Relaxed surfaces of Sm2RuOs3 (P63/mmc)

Miller indices refer to the conventional cell with roughly a = 5.3 Å, c = 9.2 Å. A slab's termination, or an adsorbate's site, needn't be the most stable one. Unless it was free, the lattice is the bulk crystal's, which may come from another functional.

A (10-12) slab (24 Os, 8 Ru and 16 Sm atoms), relaxed in r2SCAN:
48
Lattice="5.2601 0 0 0 12.9324 0 0 0 28.1741" pbc="T T F"
Sm 0 4.074 7.781
Os 1.365 1.324 8.392
Os 3.895 1.324 8.392
Sm 2.63 11.472 8.404
Os 0 7.08 9.019
Ru 2.63 3.431 9.313
Ru 0 9.745 9.365
Sm 2.63 8.265 9.662
Os 0 12.564 9.714
Os 1.372 5.494 10.277
Os 3.888 5.494 10.277
Sm 0 2.722 10.804
Sm 2.63 0.73 11.043
Os 1.337 10.873 11.304
Os 3.923 10.873 11.304
Sm 0 8.066 11.792
Os 2.63 3.806 12.075
Ru 2.63 6.619 12.426
Ru 0 0.093 12.499
Os 2.63 9.337 12.886
Sm 0 5.068 13.111
Os 1.306 2.243 13.597
Os 3.954 2.243 13.597
Sm 2.63 12.38 14.015
Sm 0 10.466 14.159
Os 1.324 7.671 14.577
Os 3.936 7.671 14.577
Sm 2.63 4.846 15.063
Os 0 0.577 15.288
Ru 0 3.295 15.748
Ru 2.63 9.82 15.675
Os 0 6.108 16.099
Sm 2.63 1.848 16.383
Os 1.293 11.973 16.87
Os 3.967 11.973 16.87
Sm 0 9.184 17.131
Sm 2.63 7.192 17.37
Os 1.258 4.419 17.897
Os 4.002 4.419 17.897
Sm 0 1.649 18.512
Os 2.63 10.283 18.46
Ru 2.63 0.168 18.809
Ru 0 6.483 18.861
Os 2.63 2.834 19.155
Os 1.265 8.59 19.782
Os 3.995 8.59 19.782
Sm 0 11.374 19.771
Sm 2.63 5.839 20.393

A (10-10) slab (18 Os, 6 Ru and 12 Sm atoms), relaxed in r2SCAN:
36
Lattice="5.2601 0 0 0 9.1782 0 0 0 27.6614" pbc="T T F"
Sm 0 5.015 7.567
Sm 0 8.752 7.567
Os 2.63 6.884 7.869
Os 1.253 2.295 8.673
Os 4.007 2.295 8.673
Ru 2.63 4.649 8.988
Ru 2.63 9.119 8.988
Os 1.21 6.884 9.943
Os 4.05 6.884 9.943
Sm 0 0.59 10.799
Sm 0 3.999 10.799
Os 2.63 2.295 10.89
Sm 2.63 5.226 12.268
Os 0 6.884 12.298
Sm 2.63 8.542 12.268
Os 1.338 2.295 13.09
Os 3.922 2.295 13.09
Ru 0 0 13.831
Ru 0 4.589 13.831
Os 1.338 6.884 14.571
Os 3.922 6.884 14.571
Sm 2.63 0.637 15.393
Os 0 2.295 15.363
Sm 2.63 3.952 15.393
Os 2.63 6.884 16.772
Sm 0 5.179 16.862
Sm 0 8.588 16.862
Os 1.21 2.295 17.718
Os 4.05 2.295 17.718
Ru 2.63 0.06 18.673
Ru 2.63 4.529 18.673
Os 1.253 6.884 18.988
Os 4.007 6.884 18.988
Os 2.63 2.295 19.793
Sm 0 0.426 20.094
Sm 0 4.163 20.094

A (0001) slab (24 Os, 8 Ru and 16 Sm atoms), relaxed in r2SCAN:
48
Lattice="5.2601 0 0 0 9.1108 0 0 0 33.8165" pbc="T T F"
Ru 0 0.029 8.185
Sm 2.63 7.499 8.324
Sm 0 3.203 8.451
Os 1.402 0.826 9.994
Os 3.858 0.826 9.994
Os 0 7.461 9.962
Os 2.63 3.047 10.112
Os 1.347 5.343 10.062
Os 3.913 5.343 10.062
Sm 0 3.042 11.737
Sm 2.63 7.599 11.7
Ru 0 0.006 12.252
Ru 2.63 4.544 12.403
Sm 2.63 1.517 12.944
Sm 0 6.064 12.927
Os 0 1.561 14.6
Os 1.298 3.786 14.637
Os 3.963 3.786 14.637
Os 2.63 6.12 14.627
Os 1.332 8.335 14.585
Os 3.928 8.335 14.585
Sm 2.63 1.511 16.286
Sm 0 6.077 16.294
Ru 0 0.001 16.869
Ru 2.63 4.554 16.947
Sm 0 3.044 17.53
Sm 2.63 7.589 17.523
Os 1.333 0.769 19.18
Os 3.928 0.769 19.18
Os 2.63 2.994 19.217
Os 1.298 5.331 19.231
Os 3.962 5.331 19.231
Os 0 7.547 19.19
Sm 0 3.038 20.873
Sm 2.63 7.602 20.889
Ru 0 0.011 21.413
Ru 2.63 4.549 21.565
Sm 2.63 1.514 22.079
Sm 0 6.068 22.116
Os 0 1.508 23.704
Os 1.228 3.73 23.823
Os 4.032 3.73 23.823
Os 1.283 8.323 23.755
Os 3.978 8.323 23.755
Os 2.63 6.206 23.855
Sm 2.63 1.352 25.366
Sm 0 6.167 25.492
Ru 2.63 4.527 25.631

A (21-32) slab (42 Os, 14 Ru and 28 Sm atoms), relaxed in r2SCAN:
84
Lattice="10.5787 0 0 -5.3477 12.8964 0 0 0 26.6357" pbc="T T F"
Sm 4.496 3.59 7.723
Sm 0.397 9.984 8.065
Os 5.571 0.367 8.174
Os 7.503 6.931 8.241
Os 3.021 7.895 8.411
Sm -0.881 2.449 8.55
Ru 5.109 6.507 8.588
Ru 8.01 0.143 8.67
Os 7.196 4.554 8.928
Sm 5.821 9.423 8.989
Sm -2.371 11.917 9.079
Os 2.559 5.639 9.174
Os 5.021 12.444 9.259
Os -1.693 8.567 9.449
Os 6.602 2.236 9.488
Sm -0.497 5.759 9.469
Os 2.003 3.41 9.78
Ru 3.92 1.718 9.924
Ru 1.16 8.128 10.078
Sm 2.951 10.535 10.411
Os 0.479 12.433 10.401
Os 1.228 1.114 10.521
Os 3.907 7.599 10.715
Sm 4.74 4.511 10.923
Sm 7.057 6.859 11.014
Os -0.223 10.158 11.106
Os 7.989 3.785 11.176
Sm 8.649 0.775 11.423
Os -4.727 11.553 11.423
Ru -0.121 3.258 11.478
Ru -2.763 9.847 11.554
Sm 1.792 5.67 12.045
Os -0.768 7.785 11.962
Os 5.154 9.176 12.183
Os 2.595 2.706 12.272
Sm -1.972 12.634 12.402
Sm 5.785 1.904 12.566
Os -1.344 5.464 12.707
Os 1.16 11.791 12.754
Sm 1.986 8.802 13.029
Os 4.54 6.755 13.052
Ru 6.539 4.857 13.318
Ru 3.865 11.305 13.318
Sm 0.513 0.912 13.606
Os 8.537 2.958 13.584
Os 3.843 4.249 13.929
Os -4.009 10.819 13.882
Sm 7.293 7.81 14.07
Sm -0.877 9.976 14.233
Os -0.096 7.007 14.363
Os 7.923 0.538 14.452
Sm 0.707 4.043 14.59
Os 3.267 1.929 14.674
Ru -0.086 12.763 15.081
Ru 2.62 6.456 15.158
Sm 4.428 8.938 15.212
Os 1.878 11.057 15.213
Os 5.088 5.929 15.46
Os -2.625 12.452 15.529
Sm 6.02 2.854 15.622
Sm 8.337 5.203 15.713
Os 9.171 2.115 15.92
Os 1.271 8.6 16.114
Os -3.328 10.177 16.235
Sm 4.779 12.075 16.225
Ru 1.339 1.586 16.558
Ru -1.421 7.996 16.711
Os 0.496 6.304 16.855
Os 6.475 7.478 17.148
Os 4.192 1.146 17.187
Sm 2.995 3.955 17.167
Os 2.709 10.166 17.376
Os -0.06 4.075 17.462
Sm 7.256 0.291 17.646
Sm -0.478 10.693 17.557
Os 5.882 5.16 17.708
Ru 7.969 3.207 18.047
Ru 5.068 9.57 17.966
Sm 3.38 7.265 18.086
Os -0.522 1.819 18.224
Os 5.575 2.783 18.394
Os -3.072 9.347 18.462
Sm -3.246 12.626 18.571
Sm -1.997 6.124 18.913

A (10-11) slab (36 Os, 12 Ru and 24 Sm atoms), relaxed in r2SCAN:
72
Lattice="10.5787 0 0 -2.6155 10.1899 0 0 0 27.7013" pbc="T T F"
Ru 4.025 1.023 8.033
Sm 7.425 4.671 8.114
Sm 6.316 9.84 8.128
Os 1.578 0.396 8.431
Os -0.103 5.359 8.398
Sm 2.329 3.346 8.564
Sm 1.009 8.322 8.601
Os 5.474 2.599 9.378
Os 3.485 10.189 9.439
Os 4.782 5.18 9.523
Os 4.319 7.745 9.467
Ru 6.733 7.264 9.748
Ru 7.907 2.115 9.79
Os 0.078 1.4 10.025
Os -0.669 3.735 10.038
Os -1.841 8.945 10.047
Os -1.309 6.529 10.063
Sm 1.951 5.902 10.64
Sm 3.259 0.833 10.732
Os 4.078 3.757 11.387
Sm 7.192 4.605 11.407
Os 2.775 8.845 11.394
Sm 5.955 9.689 11.402
Ru 0.16 8.156 11.687
Ru 1.379 3.119 11.778
Sm 6.125 1.584 12.242
Os 9.277 2.388 12.256
Sm 4.83 6.686 12.25
Os 7.981 7.494 12.273
Sm 0.877 0.214 12.87
Sm -0.46 5.327 12.855
Os 3.345 2.199 13.515
Os 2.689 4.716 13.455
Os 2.035 7.277 13.491
Os 1.397 9.797 13.529
Ru 4.072 9.175 13.804
Ru 5.315 4.096 13.897
Os 8.659 0.881 14.186
Os 7.991 3.474 14.173
Os 7.352 5.994 14.211
Os 6.698 8.555 14.246
Sm 0.547 2.866 14.832
Sm -0.731 7.944 14.846
Os 2.726 0.693 15.446
Os 1.407 5.777 15.428
Sm 5.878 1.497 15.46
Sm 4.557 6.585 15.451
Ru -2.57 10.152 15.923
Ru 9.227 5.115 16.014
Sm 3.433 3.582 16.3
Os 6.612 4.426 16.307
Sm 2.196 8.665 16.294
Os 5.309 9.514 16.315
Sm 8.744 2.248 16.969
Sm 7.436 7.368 17.061
Os 0.118 6.742 17.639
Os 1.347 1.681 17.676
Os 0.649 4.325 17.654
Os -0.522 9.536 17.663
Ru 4.096 0.966 17.911
Ru 2.655 6.007 17.953
Os 5.069 5.526 18.234
Os 4.605 8.091 18.178
Os 6.529 0.482 18.323
Os 5.903 3.082 18.262
Sm 8.379 4.949 19.101
Sm 7.059 9.924 19.138
Os -0.154 2.685 19.27
Os -1.088 7.912 19.303
Sm 3.072 3.431 19.574
Sm 1.962 8.6 19.587
Ru 7.978 2.058 19.668

A (11-22) slab (30 Os, 10 Ru and 20 Sm atoms), relaxed in r2SCAN:
60
Lattice="9.1108 0 0 0 10.5787 0 0 0 26.8694" pbc="T T F"
Os 3.074 0.835 8.181
Sm 7.314 2.238 8.315
Sm 6.202 7.561 8.318
Os 0.759 0.311 8.885
Sm 1.48 3.407 8.94
Os 5.295 0.039 9.003
Ru 4.41 2.83 8.974
Os 4.04 5.33 9.044
Ru 8.96 8.047 9.031
Sm 2.841 8.558 8.966
Os 8.35 5.565 9.1
Os 7.646 10.058 9.818
Os 6.233 4.734 9.929
Sm 2.939 0.865 10.941
Sm 1.534 6.182 10.918
Ru 9.033 1.552 10.99
Ru 4.528 6.783 11.007
Os 8.378 3.967 11.128
Os 5.265 9.302 11.056
Os 3.688 4.021 11.199
Os 0.752 9.332 11.174
Sm 6.033 1.903 11.411
Sm 7.562 7.239 11.447
Os 1.543 3.392 12.284
Os 3.031 8.637 12.284
Sm 6.053 4.794 13.076
Sm 7.597 10.101 13.06
Ru 4.555 0.058 13.435
Os 3.777 2.716 13.44
Ru 0 5.348 13.435
Os 0.804 8.044 13.38
Os 5.333 7.98 13.429
Os 8.306 2.652 13.49
Sm 1.514 0.594 13.809
Sm 3.058 5.901 13.794
Os 6.079 2.058 14.585
Os 7.568 7.303 14.585
Sm 1.549 3.456 15.423
Sm 3.078 8.792 15.459
Os 8.358 1.363 15.696
Os 0.733 6.728 15.741
Os 5.423 6.674 15.671
Os 3.846 1.394 15.814
Ru 4.583 3.912 15.862
Ru 0.078 9.143 15.879
Sm 6.172 9.83 15.929
Sm 7.576 4.514 15.952
Os 2.878 5.961 16.941
Os 1.465 0.637 17.052
Ru 0.151 2.648 17.838
Os 0.76 5.131 17.769
Os 5.071 5.366 17.826
Os 3.816 0.077 17.867
Sm 6.27 2.137 17.903
Sm 7.631 7.288 17.93
Ru 4.701 7.866 17.895
Os 8.352 10.384 17.985
Sm 2.908 3.134 18.551
Sm 1.796 8.457 18.555
Os 6.037 9.86 18.689

A (21-34) slab (48 Os, 16 Ru and 32 Sm atoms), relaxed in r2SCAN with the first 39 atoms held:
96
Lattice="12.9324 0 0 6.5139 12.3485 0 0 0 27.0691" pbc="T T F"
Os 7.598 3.379 11.419
Os 17.321 9.593 11.394
Sm 9.134 8.109 11.535
Ru 9.771 5.079 11.628
Ru 13.028 11.253 11.628
Sm 10.408 2.049 11.721
Os 11.944 6.778 11.837
Os 2.221 0.564 11.862
Os 15.745 11.525 12.071
Sm 14.734 5.418 12.18
Sm 14.531 8.673 12.453
Os 13.52 2.566 12.562
Os 7.598 1.178 12.772
Os 4.389 7.313 12.796
Sm 18.857 12.042 12.912
Ru 3.305 2.838 13.005
Ru 6.562 9.012 13.005
Sm 7.198 5.982 13.098
Os 11.944 4.498 13.239
Os 8.734 10.712 13.214
Os 6.022 3.11 13.448
Sm 11.525 9.351 13.557
Sm 4.807 0.258 13.83
Os 10.311 6.499 13.939
Os 4.389 5.112 14.149
Os 14.112 11.246 14.173
Sm 9.134 3.627 14.289
Ru 9.771 0.597 14.382
Ru 13.028 6.772 14.382
Sm 16.921 9.916 14.475
Os 11.944 2.297 14.592
Os 8.734 8.431 14.616
Os 15.745 7.044 14.825
Sm 1.802 0.937 14.934
Sm 14.531 4.192 15.208
Os 7.101 10.433 15.317
Os 14.112 9.045 15.526
Os 4.389 2.831 15.55
Sm 5.925 7.561 15.667
Sm 5.289 6.117 8.089
Os 5.285 1.289 8.231
Sm 2.546 0.573 8.632
Os 3.949 3.389 8.689
Sm 10.511 6.559 8.798
Os 10.973 1.682 9.014
Ru 6.765 3.476 8.97
Os 7.85 7.882 8.998
Ru 9.858 9.59 9.06
Os 11.803 11.304 9.134
Sm 14.833 9.678 9.242
Os 9.316 3.526 9.321
Os 15.345 5.288 9.251
Sm 8.003 0.791 9.543
Os 7.795 5.623 9.939
Os 13.605 7.028 9.871
Sm 12.487 4.163 10.008
Os 17.2 11.841 10.135
Sm 7.014 10.536 10.155
Ru 13.051 1.256 10.27
Ru 16.379 7.309 10.278
Os 12.023 8.942 10.384
Os 2.273 2.904 10.499
Os 6.042 7.672 10.662
Sm 5.007 1.47 10.918
Sm 4.92 4.775 11.094
Os 10.264 11.006 11.192
Sm 7.149 1.461 15.838
Ru 6.345 4.462 15.886
Os 8.69 6.293 15.937
Ru 9.644 10.651 15.864
Os 18.459 12.305 16.082
Os 12.581 10.886 16.189
Sm 11.432 4.79 16.27
Sm 11.25 8.106 16.572
Os 10.319 1.861 16.671
Os 13.991 6.722 16.901
Os 4.225 0.742 17.01
Ru 16.307 8.561 16.993
Ru 12.871 2.271 17.15
Os 5.465 10.045 17.171
Sm 15.727 11.438 17.195
Os 8.649 3.819 17.413
Os 2.695 2.607 17.53
Sm 3.773 5.601 17.456
Os 7.223 5.715 17.895
Sm 8.197 8.77 17.865
Os 10.932 10.9 18.049
Os 13.91 4.301 18.16
Sm 7.905 12.324 18.171
Ru 13.035 12.343 18.34
Os 8.452 1.643 18.424
Ru 9.791 5.991 18.356
Sm 5.763 2.897 18.625
Os 12.331 6.138 18.635
Sm 13.818 8.962 18.657
Sm 11.052 3.271 19.299
